Relaxed surfaces of Cu3SbSe4 (I-42m)

Miller indices refer to the conventional cell with roughly a = 5.7 Å, c = 11.3 Å. A slab's termination, or an adsorbate's site, needn't be the most stable one. Unless it was free, the lattice is the bulk crystal's, which may come from another functional.

A (112) slab with OH added as an adsorbate (9 Cu, 1 H, 1 O, 3 Sb and 12 Se atoms), relaxed in RPBE with the first 13 atoms held:
26
Lattice="7.0873 0 0 0 8.2069 0 0 0 21.8665" pbc="T T F"
Sb 7.011 0 5.559
Cu 3.471 2.033 6.358
Se 2.326 4.103 6.371
Cu 7.044 4.103 6.393
Cu 3.471 6.174 6.358
Se 2.304 0 6.743
Se 5.819 2.072 6.748
Se 5.819 6.135 6.748
Cu 2.336 0 9.236
Cu 5.879 2.052 9.236
Sb 2.336 4.103 9.236
Cu 5.879 6.155 9.236
Se 4.706 0 9.903
Se 1.076 1.931 10.133
Se 4.847 4.104 10.1
Se 1.078 6.274 10.135
Cu 1.185 2.003 12.618
Cu 4.676 4.109 12.583
Cu 1.191 6.179 12.632
Sb 4.691 8.203 12.575
Se 7.084 4.097 13.191
Se 0.072 8.201 13.43
Se 3.486 2.129 13.474
Se 3.487 6.08 13.481
O 7.055 4.181 15.053
H 6.507 3.423 15.331

A (112) slab with OH added as an adsorbate (9 Cu, 1 H, 1 O, 3 Sb and 12 Se atoms), relaxed in RPBE with the first 12 atoms held:
26
Lattice="7.0873 0 0 0 8.2069 0 0 0 21.8665" pbc="T T F"
Se 3.458 2.139 5.942
Se 3.458 6.067 5.942
Se 0.073 0 5.97
Se 7.078 4.103 6.145
Cu 1.11 2.082 6.745
Cu 4.772 4.103 6.734
Cu 1.11 6.125 6.745
Sb 4.675 0 6.794
Se 1.075 1.917 9.236
Se 4.862 4.103 9.243
Se 1.075 6.29 9.236
Se 4.706 0 9.463
Cu 5.909 2.051 10.065
Cu 2.286 0.003 10.151
Sb 2.355 4.095 10.205
Cu 5.913 6.153 10.157
Se 5.842 2.25 12.5
Se 2.136 0.008 12.569
Se 5.749 6.217 12.669
Cu 0.003 4.247 12.94
Cu 3.344 6.208 12.902
Se 2.378 4.015 13.017
Cu 3.532 1.842 13.313
Sb 6.602 0.205 14.003
O 4.627 0.691 14.786
H 4.13 8.106 15.06

A (112) slab with OH added as an adsorbate (9 Cu, 1 H, 1 O, 3 Sb and 12 Se atoms), relaxed in RPBE with the first 12 atoms held:
26
Lattice="7.0873 0 0 0 8.2069 0 0 0 21.8665" pbc="T T F"
Se 3.458 2.139 5.942
Se 3.458 6.067 5.942
Se 0.073 0 5.97
Se 7.078 4.103 6.145
Cu 1.11 2.082 6.745
Cu 4.772 4.103 6.734
Cu 1.11 6.125 6.745
Sb 4.675 0 6.794
Se 1.075 1.917 9.236
Se 4.862 4.103 9.243
Se 1.075 6.29 9.236
Se 4.706 0 9.463
Cu 5.912 2.05 10.139
Cu 5.912 6.157 10.139
Cu 2.302 0 10.172
Sb 2.343 4.103 10.175
Se 2.205 0 12.582
Se 5.753 2.06 12.627
Se 5.753 6.146 12.627
Cu 3.381 2.007 12.866
Se 2.248 4.103 12.947
Cu 3.381 6.2 12.866
Cu 6.948 4.103 12.964
Sb 6.51 0 14.214
H 4.017 0 14.757
O 4.822 0 15.313

A (112) slab (9 Cu, 3 Sb and 12 Se atoms), relaxed in RPBE with the first 12 atoms held:
24
Lattice="7.0873 0 0 0 8.2069 0 0 0 21.8665" pbc="T T F"
Se 3.458 2.139 5.942
Se 3.458 6.067 5.942
Se 0.073 0 5.97
Se 7.078 4.103 6.145
Cu 1.11 2.082 6.745
Cu 4.772 4.103 6.734
Cu 1.11 6.125 6.745
Sb 4.675 0 6.794
Se 1.075 1.917 9.236
Se 4.862 4.103 9.243
Se 1.075 6.29 9.236
Se 4.706 0 9.463
Cu 2.299 0 10.091
Cu 5.901 2.064 10.115
Cu 5.901 6.143 10.115
Sb 2.344 4.103 10.217
Se 2.302 0 12.603
Se 5.817 2.073 12.61
Se 5.817 6.133 12.61
Cu 3.466 2.032 13.025
Cu 7.045 4.103 12.998
Cu 3.466 6.174 13.025
Se 2.324 4.103 13.099
Sb 7.011 0 13.798
